Relaxed point defects in Ag2HgGeSeS3 (Cm)

Each is one defect in a periodic cell, named by the atoms that it adds and removes. Nearby atoms may have rearranged, and its site needn't be the most stable one. Unless it was free, the lattice is the bulk crystal's, which may come from another functional.

Hg in place of one S atom (Ag12Ge6Hg7S17Se6, charge -2), relaxed in r2SCAN:
48
Lattice="-8.0714 3.9876 5.8856 8.1866 -3.9876 5.8983 8.129 7.9752 0.0064" pbc="T T T"
S 6.207 6.203 1.624
Hg 1.582 0.627 2.053
Ge 5.856 0.016 2.948
Ge 2.037 3.779 2.905
Ge 10.123 3.89 2.968
Ge 6.098 7.98 3.032
Hg -1.979 4.062 3.059
Hg 5.952 4.154 3.214
S 3.993 -0.002 4.094
S 4.233 7.903 4.246
S 8.327 3.835 4.308
S 0.221 4.132 4.35
Se -4.291 3.778 4.398
Se -0.121 8.026 4.421
Se 7.956 8.016 4.442
Se 7.69 -0.15 4.451
Se 11.994 3.868 4.485
Se 3.796 4.081 4.637
Ag -3.232 5.913 5.47
Ag 7.918 -2.588 5.848
Ag 4.306 -1.774 5.81
Ag 8.415 5.818 5.808
Ag 4.325 1.764 5.851
Ag 0.217 2.21 5.943
Hg 10.362 -1.137 6.032
Ag 12.406 1.66 6.041
Ag 8.455 1.928 5.971
Ag 0.253 10.217 6.048
Ag -0.012 5.91 6.109
Ag 4.131 9.52 6.11
Ag 4.212 6.239 6.164
S 10.365 6.214 7.338
S 2.234 1.806 7.429
S 6.306 2.189 7.398
S -1.94 2.288 7.376
S 6.375 5.804 7.35
S 6.146 -2.19 7.527
S 10.366 1.827 7.544
S 2.094 6.061 7.534
S -2.05 5.889 7.603
S 2.151 9.681 7.614
Ge 2.104 -0.012 8.718
Ge 6.306 4.026 8.711
Hg 10.181 4.027 8.715
Hg 5.95 8.05 8.702
Hg 1.958 3.885 9.009
S 8.348 7.773 9.904
S 4.499 4.002 10.002

Hg in place of one S atom (Ag12Ge6Hg7S17Se6, charge -4), loosely relaxed in r2SCAN:
48
Lattice="-8.0714 3.9876 5.8856 8.1866 -3.9876 5.8983 8.129 7.9752 0.0064" pbc="T T T"
S 6.159 6.266 1.595
Hg 1.554 0.536 1.77
Ge 5.73 0.097 2.893
Ge 2.386 3.632 2.93
Ge 6.053 8.04 3.02
Hg 6.192 4.324 3.262
Hg -1.465 4.075 3.998
S 3.894 -0.011 4.091
Se -4.054 3.977 4.109
Se -0.019 7.901 4.228
Se 7.636 -0.122 4.285
S 4.244 7.939 4.323
Se 7.991 8.047 4.33
S 8.377 3.682 4.382
Se 11.865 4.014 4.47
Se 4.094 3.971 4.676
S 0.906 4.058 4.652
Ag -3.244 6.077 5.449
Ag 7.529 -2.512 5.739
Ag 8.343 5.873 5.651
Hg 10.203 -1.197 5.842
Ag 3.612 10.022 5.787
Ag 0.049 10.066 5.753
Ag 12.465 1.761 5.858
Ag 4.388 -1.501 6.024
Ag 4.305 1.615 6.035
Ag 8.44 1.69 6.143
Ag -0.111 2.053 6.087
Ag -0.153 6.034 6.116
Ag 4.18 6.178 6.205
S -2.303 2.445 7.202
S 2.046 1.65 7.345
S 6.39 5.776 7.291
S 10.255 6.161 7.265
S 10.514 1.688 7.519
S 6.327 2.025 7.493
S 2.052 6.009 7.52
S 1.883 9.608 7.536
S -2.164 6.005 7.618
S 6.183 -2.052 7.69
Hg 10.39 3.976 8.487
Ge 6.336 3.96 8.57
Hg 5.736 8.276 8.598
Ge 1.998 7.825 8.833
Ge 1.91 -0.119 8.875
Hg 1.995 3.698 8.86
S 7.893 7.828 9.828
S 4.523 4.077 9.872

Hg in place of one S atom (Ag12Ge6Hg7S17Se6, charge +1, atomic moments summing to 0.7 μB), relaxed in r2SCAN:
48
Lattice="-8.0714 3.9876 5.8856 8.1866 -3.9876 5.8983 8.129 7.9752 0.0064" pbc="T T T"
S 2.159 2.171 1.429
S 6.108 6.197 1.471
Hg 1.548 0.012 2.623
Hg 6.111 3.912 2.728
Ge 2.032 3.953 2.819
Ge 5.957 7.956 2.855
S 0.219 4.001 4.104
S 8.343 3.973 4.141
S 4.154 7.964 4.156
Se 3.929 3.89 4.276
Se 12.042 4.06 4.323
Hg 3.872 0.017 4.441
Se 7.872 -0.003 4.403
Se -4.317 3.969 4.382
Se 7.773 7.915 4.388
Se -0.271 8.038 4.426
Ag 0.217 2.145 5.728
Ag 12.361 1.851 5.802
Ag 0.366 5.83 5.796
Ag 4.21 6.074 5.797
Ag 8.289 -2.155 5.911
Ag 8.361 2.146 5.878
Ag 8.154 5.717 5.886
Ag -3.775 6.121 5.905
Ag 4.334 9.769 5.883
Ag 0.175 10.212 6.002
Ag 4.095 2.22 6.273
Ag 12.185 5.779 6.258
S -1.798 2.206 7.278
S -1.736 5.749 7.251
S 2.236 9.783 7.349
S 6.227 -2.2 7.409
S 10.34 1.761 7.374
S 6.289 2.23 7.392
S 6.142 5.775 7.391
S 2.227 6.209 7.407
S 10.085 6.188 7.436
S 1.998 1.797 7.456
Ge -2.002 3.992 8.674
Ge 2.088 8.008 8.744
Hg 6.156 8.043 8.672
Ge 2.011 -0.007 8.798
Hg 6.027 0.038 8.776
Hg 10.042 3.914 8.794
Ge 6.116 4.011 8.773
Hg 1.993 4.056 8.855
S 0.209 -0.008 10.107
S 4.297 3.945 10.066

Hg in place of one S atom (Ag12Ge6Hg7S17Se6, charge -1, atomic moments summing to 0.7 μB), loosely relaxed in r2SCAN:
48
Lattice="-8.0714 3.9876 5.8856 8.1866 -3.9876 5.8983 8.129 7.9752 0.0064" pbc="T T T"
Hg 2.036 2.254 0.244
S 6.223 6.213 1.542
Hg 1.9 0.873 2.846
Ge 5.978 0.031 2.884
Ge 6.113 7.981 2.943
Ge 2.008 3.718 3.047
Ge 10.098 4 2.955
Hg -1.951 4.139 3.079
Hg 5.946 4.17 3.151
S 4.225 7.945 4.125
S 4.185 -0.056 4.176
Se -4.259 3.71 4.34
S 8.295 3.887 4.279
Se 7.834 -0.056 4.38
S 0.204 4.127 4.437
Se 7.928 7.918 4.441
Se -0.162 8.076 4.37
Se 11.943 3.878 4.496
Se 3.827 4.127 4.65
Ag -3.317 5.867 5.448
Ag 7.614 -2.531 5.458
Ag 4.286 1.802 5.84
Ag 4.472 -1.869 5.89
Ag 0.209 2.114 5.919
Ag 8.373 5.742 5.942
Ag 8.381 2.036 5.999
Ag 12.361 1.693 6.077
Ag -0.004 6.033 6.067
Ag 4.165 6.378 6.089
Ag 4.108 9.471 6.082
Ag 0.348 10.242 6.078
S 10.415 6.181 7.286
S 2.225 1.789 7.407
S 6.248 2.228 7.413
S -1.928 2.263 7.357
S 6.269 5.818 7.357
S 6.352 -2.149 7.524
S 10.302 1.619 7.519
S -2.058 5.899 7.544
S 2.081 6.19 7.488
S 2.205 9.846 7.662
Hg 10.111 3.923 8.617
Ge 2.124 -0.05 8.678
Ge 6.204 4.054 8.733
Hg 5.904 8.068 8.736
Hg 2.041 3.949 8.893
S 8.366 7.652 9.859
S 4.408 3.997 10.068

Hg in place of one Se atom (Ag12Ge6Hg7S18Se5, charge +2), loosely relaxed in r2SCAN:
48
Lattice="-8.0714 3.9876 5.8856 8.1866 -3.9876 5.8983 8.129 7.9752 0.0064" pbc="T T T"
S 2.042 2.228 1.442
S 6.04 6.17 1.444
Hg 2.45 0.014 2.566
Ge 5.863 7.973 2.71
Ge 1.955 3.973 2.888
Hg 5.87 3.953 2.883
S 0.096 3.837 4.127
S 8.239 4.136 4.119
S 4.369 0.036 4.218
S 4.224 7.972 4.182
Se 7.948 0.021 4.398
Se -4.355 3.986 4.431
Se 3.755 3.991 4.433
Se 11.923 3.965 4.392
Se -0.267 7.982 4.418
Hg 8.04 7.97 4.378
Ag 4.174 -1.824 5.839
Ag 8.328 2.288 5.806
Ag 0.142 5.702 5.789
Ag 8.209 -2.201 5.905
Ag 12.215 1.723 5.861
Ag 4.33 1.85 5.942
Ag -3.87 6.163 5.928
Ag 4.174 6.204 5.937
Ag 4.227 9.767 5.912
Ag 0.063 10.195 5.918
Ag 0.263 2.375 6.085
Ag 8.376 5.569 6.099
S 2.096 9.762 7.337
S 6.146 -2.174 7.366
S 2.23 1.764 7.388
S 10.229 1.768 7.407
S -1.906 2.198 7.372
S 6.311 2.205 7.387
S -1.866 5.784 7.37
S 6.198 5.77 7.363
S 2.079 6.236 7.358
S 10.331 6.19 7.429
Ge -1.916 4.002 8.732
Hg 2.019 4.025 8.748
Ge 6.127 3.984 8.745
Ge 2.026 0.009 8.783
Hg 5.928 0.066 8.773
Hg 10.043 3.962 8.793
Ge 2.026 7.992 8.756
Hg 6.029 7.961 8.782
S 0.192 0.005 10.038
S 4.302 3.932 10.029

Hg in place of one Se atom (Ag12Ge6Hg7S18Se5, charge -2), relaxed in r2SCAN:
48
Lattice="-8.0714 3.9876 5.8856 8.1866 -3.9876 5.8983 8.129 7.9752 0.0064" pbc="T T T"
S 6.061 6.221 1.328
S 2.107 2.154 1.535
Hg 5.795 4.154 2.738
Ge 1.947 3.956 2.765
Ge 6.087 0.159 2.902
Ge 6.174 7.985 2.882
Hg 1.221 -0.023 3.695
S 4.172 0.13 3.942
S 8.262 4.1 4.04
S 4.086 7.976 4.028
S 0.096 3.898 4.056
Se 11.956 3.985 4.294
Se -4.321 3.948 4.436
Se 3.735 4.034 4.376
Se 7.903 -0.009 4.46
Se -0.383 7.999 4.472
Ag 4.22 -1.662 5.631
Hg 7.08 7.958 5.604
Ag 4.325 1.762 5.787
Ag 12.24 1.795 5.795
Ag 8.233 2.307 5.8
Ag 0.209 5.702 5.792
Ag 4.327 6.282 5.85
Ag 4.337 9.623 5.911
Ag 8.333 -2.279 5.989
Ag 0.422 2.468 6.026
Ag -3.881 6.093 6.014
Ag 0.237 10.254 6.014
Ag 8.521 5.477 6.069
S 6.099 -2.234 7.196
S 2.175 6.178 7.327
S 2.31 1.79 7.441
S 10.203 1.801 7.355
S 6.221 2.087 7.409
S -1.826 2.391 7.39
S 6.214 5.6 7.419
S -1.798 5.903 7.395
S 10.425 6.183 7.442
S 2.241 9.8 7.37
Hg 5.877 -0.193 8.642
Ge 2.049 8.028 8.638
Hg 6.056 8.014 8.623
Ge 2.063 -0.012 8.768
Ge 6.029 3.84 8.793
Hg 1.912 4.063 8.773
Hg 9.975 3.915 8.926
S 0.212 -0.013 10.015
S 4.209 3.855 10.068

Hg in place of one Se atom (Ag12Ge6Hg7S18Se5, charge -4), relaxed in r2SCAN:
48
Lattice="-8.0714 3.9876 5.8856 8.1866 -3.9876 5.8983 8.129 7.9752 0.0064" pbc="T T T"
S 6.081 6.253 1.267
S 2.099 2.142 1.462
Ge 1.976 3.925 2.731
Ge 6.282 7.992 2.836
Ge 9.968 4.06 2.938
Hg 5.823 4.375 2.948
Hg -2.18 3.603 3.021
S 4.296 0.137 3.683
Hg 1.342 0.067 3.989
S 4.182 8.018 3.996
S 0.224 3.872 4.141
Se 7.927 -0.082 4.238
S 8.092 4.162 4.203
Se -0.274 8.076 4.217
Se 3.699 4.023 4.411
Se -4.264 3.853 4.562
Se 11.455 4.019 4.737
Ag 4.392 -1.555 5.467
Ag 4.49 1.622 5.665
Ag 12.346 1.708 5.667
Ag 8.192 2.135 5.727
Ag 0.2 5.89 5.677
Hg 6.985 7.926 5.828
Ag 8.339 -2.393 5.903
Ag 4.159 6.41 5.922
Ag 0.597 2.218 6.042
Ag -3.831 6.108 6.012
Ag 0.293 10.383 5.959
Ag 8.564 5.597 6.242
Ag 4.303 9.409 6.202
S -1.744 2.955 6.751
S 6.141 5.15 6.976
S 6.138 -2.208 7.166
S 10.253 1.733 7.277
S -1.734 6.247 7.382
S 2.095 6.232 7.432
S 10.595 6.268 7.401
S 2.524 1.762 7.451
S 6.295 1.771 7.454
S 2.157 9.792 7.499
Ge -1.867 4.292 8.483
Hg 5.631 8.113 8.54
Ge 6.114 3.69 8.592
Hg 10.135 3.927 8.71
Hg 2.051 4.021 8.742
Ge 2.194 -0.006 8.83
S 0.254 -0.023 9.871
S 4.346 3.791 9.972

Hg in place of one Se atom (Ag12Ge6Hg7S18Se5, charge +1, atomic moments summing to 0.7 μB), relaxed in r2SCAN:
48
Lattice="-8.0714 3.9876 5.8856 8.1866 -3.9876 5.8983 8.129 7.9752 0.0064" pbc="T T T"
S 2.049 2.221 1.438
S 6.01 6.212 1.424
Hg 2.385 0.015 2.652
Hg 5.853 4.043 2.798
Ge 1.945 3.964 2.878
Ge 5.989 7.969 2.867
S 0.087 3.839 4.117
S 8.227 4.136 4.107
S 4.391 0.032 4.203
S 4.162 7.973 4.18
Hg 0.106 -0.017 4.445
Se 7.959 0.009 4.393
Se -4.342 4.006 4.427
Se 3.763 3.975 4.405
Se 11.908 3.963 4.372
Se -0.29 7.994 4.416
Ag 4.159 -1.831 5.822
Ag 8.295 2.29 5.792
Ag 0.135 5.703 5.774
Ag 8.184 -2.206 5.926
Ag 12.196 1.734 5.865
Ag 4.325 1.841 5.924
Ag -3.859 6.179 5.936
Ag 4.174 6.194 5.909
Ag 4.234 9.771 5.892
Ag 0.048 10.202 5.936
Ag 0.286 2.396 6.092
Ag 8.382 5.546 6.115
S 2.074 6.241 7.346
S 2.105 9.77 7.331
S 6.113 -2.212 7.351
S 2.248 1.772 7.41
S 10.196 1.758 7.404
S -1.898 2.2 7.359
S 6.294 2.195 7.399
S -1.856 5.793 7.379
S 6.188 5.767 7.355
S 10.335 6.184 7.45
Hg 5.913 -0.025 8.697
Ge -1.907 4.002 8.726
Hg 2.019 4.044 8.737
Ge 6.114 3.982 8.741
Ge 2.009 8.004 8.74
Ge 2.032 0.004 8.787
Hg 10.068 3.941 8.84
Hg 6.031 7.964 8.779
S 0.193 0.006 10.042
S 4.292 3.94 10.023

Hg in place of one Se atom (Ag12Ge6Hg7S18Se5, charge -1, atomic moments summing to 0.7 μB), relaxed in r2SCAN:
48
Lattice="-8.0714 3.9876 5.8856 8.1866 -3.9876 5.8983 8.129 7.9752 0.0064" pbc="T T T"
S 6.039 6.172 1.319
S 2.137 2.246 1.464
Hg 0.924 -0.001 2.759
Ge 1.946 3.985 2.804
Hg 5.792 4.091 2.763
Ge 6.234 7.976 2.758
Ge 5.982 0.096 2.925
Hg 1.953 7.928 3.103
S 4.045 0.109 3.943
S 8.254 4.123 4.05
S 0.091 3.863 4.072
S 4.309 7.957 4.118
Se 11.928 3.993 4.345
Se -4.312 3.953 4.449
Se 3.734 4.007 4.401
Se 7.819 0.022 4.472
Se -0.313 7.975 4.462
Hg 7.583 7.973 5.472
Ag 4.118 -1.633 5.672
Ag 4.319 1.708 5.808
Ag 12.175 1.792 5.83
Ag 8.261 2.332 5.82
Ag 0.183 5.673 5.816
Ag 4.272 6.213 5.902
Ag 4.378 9.679 5.907
Ag 8.296 -2.212 5.992
Ag -3.825 6.12 5.957
Ag 0.214 10.191 6.013
Ag 0.376 2.605 6.176
Ag 8.477 5.357 6.182
S 6.062 -2.198 7.189
S 2.261 9.733 7.339
S 10.195 1.844 7.415
S 6.221 2.157 7.401
S -1.851 2.304 7.441
S 6.22 5.682 7.432
S -1.828 5.836 7.415
S 2.15 6.148 7.368
S 2.309 1.785 7.465
S 10.4 6.166 7.491
Hg 5.886 -0.118 8.647
Ge 2.044 7.991 8.675
Hg 6.056 7.988 8.733
Ge 2.057 -0.009 8.802
Ge 6.062 3.909 8.805
Hg 1.872 4.022 8.817
S 0.22 -0.004 10.067
S 4.231 3.902 10.068

Hg in place of one Ag atom (Ag11Ge6Hg7S18Se6, charge +1), loosely relaxed in r2SCAN:
48
Lattice="-8.0714 3.9876 5.8856 8.1866 -3.9876 5.8983 8.129 7.9752 0.0064" pbc="T T T"
S 2.099 2.168 1.505
S 6.174 6.191 1.482
Hg 1.895 -0.107 2.923
Ge 1.96 4.005 2.854
Hg 5.94 3.988 2.873
Ge 6.061 7.956 2.856
S 0.143 3.98 4.142
S 8.266 3.981 4.136
S 4.232 7.975 4.128
S 4.226 -0.004 4.152
Se 7.897 0.107 4.366
Se -4.334 3.957 4.411
Se 3.779 3.977 4.385
Se 11.894 3.992 4.43
Se -0.258 7.935 4.386
Se 7.863 7.978 4.408
Hg 8.286 -2.086 5.834
Ag 4.212 -1.781 5.91
Ag 4.219 1.792 5.895
Ag 12.379 1.794 5.903
Ag 0.182 2.194 5.892
Ag 0.176 5.753 5.913
Ag 8.302 5.762 5.89
Ag -3.882 6.155 5.884
Ag 4.263 6.18 5.875
Ag 4.253 9.724 5.915
Ag 0.166 10.097 5.888
Ag 8.319 2.277 5.963
S 6.201 -2.18 7.396
S 2.149 1.782 7.39
S 10.302 1.779 7.379
S -1.891 2.184 7.383
S 6.202 2.229 7.364
S -1.909 5.757 7.378
S 6.231 5.779 7.386
S 2.172 6.2 7.36
S 10.264 6.207 7.397
S 2.162 9.734 7.362
Ge -2.045 3.971 8.727
Hg 2.035 4.003 8.722
Ge 2.026 7.964 8.747
Hg 5.914 7.963 8.738
Ge 2.052 0.008 8.759
Hg 6.013 0.096 8.811
Ge 6.105 3.998 8.755
Hg 10.085 3.995 8.775
S 0.194 -0.028 10.05
S 4.294 3.983 10.06

Hg in place of one Ge atom (Ag12Ge5Hg7S18Se6, charge -2), loosely relaxed in r2SCAN:
48
Lattice="-8.0714 3.9876 5.8856 8.1866 -3.9876 5.8983 8.129 7.9752 0.0064" pbc="T T T"
S 6.152 6.221 1.458
S 2.134 2.146 1.566
Hg 5.935 3.905 2.701
Ge 6.024 7.972 2.84
Ge 2.025 3.964 2.858
Hg 1.982 -0.043 3.123
S 0.199 3.983 4.148
S 8.274 3.992 4.113
S 4.171 7.937 4.081
S 4.052 -0.002 4.438
Se 11.953 3.949 4.376
Se -4.352 3.978 4.393
Se 3.865 4.023 4.374
Se 7.799 7.928 4.394
Se -0.267 8.006 4.392
Se 7.955 -0.004 4.647
Ag 0.282 2.146 5.845
Ag -3.972 6.234 5.835
Ag 8.357 -2.245 5.945
Ag 12.37 1.761 5.885
Ag 8.337 2.256 5.915
Ag 8.304 5.742 5.892
Ag 0.287 5.79 5.865
Ag 4.253 6.203 5.892
Ag 4.15 9.707 5.854
Ag 0.191 10.199 5.908
Ag 4.24 -1.912 5.971
Ag 4.241 1.901 5.982
S -1.886 2.01 7.106
S -1.878 5.952 7.107
S 6.242 -2.194 7.401
S 10.327 1.773 7.405
S 6.261 2.2 7.409
S 6.231 5.746 7.367
S 2.204 6.182 7.402
S 10.247 6.209 7.405
S 2.143 9.774 7.408
S 2.158 1.833 7.453
Hg 5.966 8.06 8.61
Hg -2.085 3.978 8.7
Ge 6.11 3.994 8.747
Hg 10.031 3.987 8.743
Ge 2.042 7.977 8.745
Ge 2.001 0.024 8.763
Hg 6.018 0.004 8.802
Hg 1.823 4.032 8.905
S 0.172 -0.003 10.03
S 4.266 4.019 9.971

Hg in place of one Ge atom (Ag12Ge5Hg7S18Se6, charge -1, atomic moments summing to 0.8 μB), loosely relaxed in r2SCAN:
48
Lattice="-8.0714 3.9876 5.8856 8.1866 -3.9876 5.8983 8.129 7.9752 0.0064" pbc="T T T"
S 6.161 6.21 1.453
S 2.137 2.149 1.551
Hg 5.952 3.915 2.727
Ge 6.038 7.962 2.833
Ge 2.024 3.969 2.856
Hg 1.994 -0.037 3.105
S 0.198 3.983 4.147
S 8.281 3.98 4.122
S 4.198 7.921 4.095
S 4.084 0.004 4.427
Se -4.339 3.982 4.38
Se 3.863 4.009 4.366
Se 11.956 3.963 4.376
Se 7.824 7.915 4.384
Se -0.261 8.03 4.382
Se 7.954 -0.008 4.638
Ag 0.241 2.135 5.84
Ag 0.259 5.817 5.844
Ag -3.973 6.225 5.839
Ag 4.131 9.707 5.843
Ag 12.37 1.785 5.898
Ag 8.334 2.235 5.924
Ag 8.282 5.728 5.903
Ag 4.229 6.176 5.906
Ag 0.201 10.216 5.925
Ag 8.365 -2.236 5.957
Ag 4.228 -1.884 5.983
Ag 4.207 1.883 6.001
S -1.91 2.004 7.109
S -1.888 5.958 7.111
S 6.241 -2.202 7.391
S 2.121 1.841 7.441
S 10.315 1.778 7.395
S 6.241 2.205 7.399
S 6.216 5.755 7.363
S 2.171 6.172 7.394
S 10.24 6.204 7.398
S 2.155 9.773 7.408
Hg 5.988 8.05 8.64
Hg -2.066 3.979 8.683
Ge 6.109 3.999 8.741
Ge 2.046 7.968 8.745
Ge 2.008 0.022 8.753
Hg 6.032 0.001 8.79
Hg 10.056 3.985 8.759
Hg 1.855 4.034 8.917
S 0.186 0.003 10.036
S 4.278 4.028 9.994

Ge in place of one S atom (Ag12Ge7Hg6S17Se6, charge -2), loosely relaxed in r2SCAN:
48
Lattice="-8.0714 3.9876 5.8856 8.1866 -3.9876 5.8983 8.129 7.9752 0.0064" pbc="T T T"
Ge 2.195 2.323 0.917
S 6.102 6.187 1.561
Hg 1.644 0.424 2.5
Ge 1.941 3.905 2.731
Ge 6.063 0.034 2.919
Hg 5.87 3.978 2.978
Ge 5.989 7.96 2.954
S 4.162 0.061 4.049
S 8.297 3.914 4.187
S 0.146 4.01 4.161
S 4.179 8.01 4.25
Se 11.963 3.927 4.382
Se 3.712 4.046 4.436
Se -4.346 4.057 4.405
Se 7.852 7.885 4.411
Se -0.27 8.045 4.4
Se 7.839 -0.213 4.509
Ag 4.239 -1.756 5.711
Ag 4.226 1.794 5.848
Ag 0.188 2.129 5.815
Ag 0.323 5.843 5.8
Ag 12.299 1.73 5.949
Ag 8.32 2.031 5.86
Ag 8.434 5.707 5.906
Ag 8.139 -2.464 6.037
Ag -3.523 6.247 6.006
Ag 4.224 6.19 5.965
Ag 4.166 9.854 5.97
Ag 0.144 10.248 5.996
S -1.9 2.271 7.344
S 6.29 5.763 7.319
S 6.061 -2.243 7.442
S 2.144 1.806 7.385
S 10.254 1.897 7.45
S 6.222 2.193 7.369
S 10.368 6.223 7.378
S -1.635 5.825 7.485
S 2.181 6.088 7.47
S 2.118 9.708 7.452
Hg 5.972 8.033 8.634
Ge 2.035 0.018 8.74
Ge 6.137 4 8.704
Hg 6.038 0 8.835
Hg 10.088 4.049 8.788
Ge 2.031 7.928 8.754
Hg 1.944 3.926 8.942
S 4.358 3.946 10.04
S 8.287 7.887 9.957

Ge in place of one S atom (Ag12Ge7Hg6S17Se6, charge -1, atomic moments summing to 0.6 μB), loosely relaxed in r2SCAN:
48
Lattice="-8.0714 3.9876 5.8856 8.1866 -3.9876 5.8983 8.129 7.9752 0.0064" pbc="T T T"
Ge 2.124 2.262 1.012
S 6.126 6.212 1.535
Hg 1.659 0.374 2.607
Ge 1.973 3.95 2.787
Hg 5.922 4.056 2.998
Ge 6.03 7.967 2.95
S 4.177 -0.048 4.095
S 8.285 3.914 4.181
S 0.186 4.057 4.21
S 4.178 8.003 4.187
Se 7.849 -0.064 4.425
Se -4.304 3.873 4.363
Se 3.751 4.036 4.445
Se 11.941 3.979 4.411
Se -0.287 8.03 4.401
Se 7.838 7.862 4.466
Ag 8.097 -2.393 5.792
Ag 4.238 1.759 5.804
Ag 0.23 2.131 5.802
Ag -3.674 6.057 5.756
Ag 4.392 -1.75 5.887
Ag 12.313 1.792 5.942
Ag 8.323 2.101 5.93
Ag 8.388 5.675 5.946
Ag 0.148 5.861 5.937
Ag 4.22 6.219 5.943
Ag 4.214 9.684 6.047
Ag 0.173 10.21 5.995
S -1.851 2.259 7.349
S 6.253 5.785 7.344
S 10.375 6.205 7.338
S 2.184 1.794 7.377
S 6.191 2.225 7.37
S 2.149 6.143 7.425
S 6.256 -2.198 7.481
S 10.281 1.894 7.451
S -1.895 5.831 7.455
S 2.135 9.737 7.466
Ge 2.071 -0.006 8.709
Ge 6.107 4.022 8.726
Hg 5.942 8.037 8.68
Ge -2.052 4.004 8.775
Hg 1.949 3.957 8.823
Hg 10.049 4.053 8.776
Ge 2.03 7.95 8.762
Hg 6.117 0.086 8.859
S 8.33 7.826 9.927
S 4.309 3.997 10.042

Ge in place of one Se atom (Ag12Ge7Hg6S18Se5, charge -2), loosely relaxed in r2SCAN:
48
Lattice="-8.0714 3.9876 5.8856 8.1866 -3.9876 5.8983 8.129 7.9752 0.0064" pbc="T T T"
S 2.119 2.195 1.511
S 6.15 6.233 1.469
Ge 2.014 4.01 2.779
Hg 5.972 4.052 2.787
Ge 6.11 7.977 2.997
Hg 1.483 -0.009 3.274
S 4.162 0.037 4.083
S 8.35 3.889 4.076
S 0.185 4.079 4.069
S 4.104 7.977 4.085
Se 3.825 4.012 4.349
Se 12.03 4 4.294
Se -4.31 3.955 4.37
Se -0.33 7.982 4.446
Se 7.825 -0.023 4.455
Ge 7.62 7.992 4.873
Ag 0.285 2.24 5.742
Ag 8.391 5.755 5.714
Ag 4.233 -1.757 5.817
Ag 4.219 1.782 5.858
Ag 12.385 1.856 5.851
Ag 8.275 2.202 5.942
Ag 0.23 5.754 5.93
Ag -3.891 6.118 5.934
Ag 4.333 6.23 5.86
Ag 4.289 9.678 5.91
Ag 0.228 10.195 5.95
Ag 8.314 -2.241 5.965
S -1.819 2.288 7.306
S 6.318 5.715 7.315
S 6.17 -2.25 7.35
S 2.174 1.821 7.402
S 10.31 1.834 7.351
S 6.181 2.201 7.391
S -1.871 5.781 7.382
S 2.242 6.13 7.359
S 10.293 6.185 7.372
S 2.217 9.767 7.394
Hg 6.092 7.994 8.565
Hg 6.008 -0.073 8.682
Ge 2.053 0 8.723
Ge 2.105 7.958 8.669
Ge -2.056 3.995 8.77
Ge 6.052 3.996 8.77
Hg 9.995 4.008 8.838
Hg 1.915 3.998 8.869
S 0.232 -0.006 10.018
S 4.24 3.949 10.092

Ge in place of one Se atom (Ag12Ge7Hg6S18Se5, charge -1, atomic moments summing to 0.6 μB), loosely relaxed in r2SCAN:
48
Lattice="-8.0714 3.9876 5.8856 8.1866 -3.9876 5.8983 8.129 7.9752 0.0064" pbc="T T T"
S 2.156 2.191 1.469
S 6.125 6.226 1.456
Ge 1.981 3.965 2.793
Hg 5.898 4.042 2.784
Ge 6.109 7.972 2.957
Hg 1.559 -0.002 3.109
S 4.214 0.032 4.066
S 0.142 3.926 4.081
S 8.285 4.049 4.087
S 4.148 7.971 4.112
Se 7.876 -0.042 4.428
Se -4.318 3.979 4.401
Se 3.783 4.004 4.369
Se 11.931 3.984 4.356
Se -0.302 8.005 4.42
Ge 7.768 7.973 4.767
Ag 4.261 -1.749 5.803
Ag 4.282 1.773 5.84
Ag 8.275 2.232 5.811
Ag 0.205 5.73 5.806
Ag 12.326 1.804 5.887
Ag 0.278 2.235 5.905
Ag 8.384 5.732 5.92
Ag -3.829 6.159 5.915
Ag 4.269 6.217 5.877
Ag 4.302 9.712 5.883
Ag 8.322 -2.265 5.978
Ag 0.203 10.221 5.965
S 6.181 -2.242 7.35
S 2.235 1.805 7.41
S 10.238 1.795 7.363
S -1.856 2.246 7.36
S 6.233 2.199 7.381
S 6.237 5.747 7.372
S -1.828 5.79 7.381
S 2.158 6.18 7.354
S 10.346 6.189 7.409
S 2.226 9.779 7.356
Hg 5.956 -0.056 8.674
Ge 2.049 8.005 8.677
Hg 6.022 8 8.713
Ge 2.054 0.004 8.75
Ge -2.01 4.011 8.756
Hg 1.945 4.033 8.8
Ge 6.086 3.977 8.754
Hg 10.051 3.961 8.829
S 0.219 -0.004 10.022
S 4.273 3.963 10.052

Ge in place of one Ag atom (Ag11Ge7Hg6S18Se6, charge +3), loosely relaxed in r2SCAN:
48
Lattice="-8.0714 3.9876 5.8856 8.1866 -3.9876 5.8983 8.129 7.9752 0.0064" pbc="T T T"
S 1.859 2.165 1.296
S 6.234 6.095 1.433
Ge 1.836 4.074 2.753
Ge 6.222 7.865 2.76
Hg 5.879 3.955 2.879
Hg 1.96 -0.423 2.983
S 4.358 8.001 3.971
S 0.072 3.975 4.105
S 8.206 3.976 4.121
S 4.188 0.017 4.201
Se 3.66 3.939 4.271
Se -4.25 3.824 4.43
Se -0.173 7.946 4.354
Se 7.964 8.03 4.357
Se 7.948 0.003 4.482
Se 11.772 4.051 4.516
Ge 8.207 -2.014 5.84
Ag 4.234 6.186 5.761
Ag 0.189 10.085 5.822
Ag 4.143 1.87 5.904
Ag 12.416 1.857 5.874
Ag 0.184 2.234 5.91
Ag 8.323 2.3 5.934
Ag 0.105 5.757 5.898
Ag 8.261 5.791 5.854
Ag -3.924 5.958 5.969
Ag 4.365 9.518 5.951
Ag 4.142 -1.69 6.052
S 6.352 -2.192 7.176
S 10.309 1.837 7.321
S 6.174 2.359 7.29
S 2.146 6.141 7.35
S 2.202 9.608 7.287
S 6.194 5.846 7.398
S 2.135 1.859 7.463
S -1.84 2.09 7.472
S -1.903 5.669 7.461
S 10.153 6.314 7.48
Hg 10.151 4.025 8.733
Hg 2.346 4.062 8.74
Ge 1.981 7.9 8.749
Hg 5.668 7.901 8.743
Ge 2.111 0.116 8.845
Ge -2.097 3.877 8.778
Ge 6.153 4.062 8.772
Hg 5.99 0.456 8.906
S 4.424 3.915 10.189
S 0.241 0.168 10.306
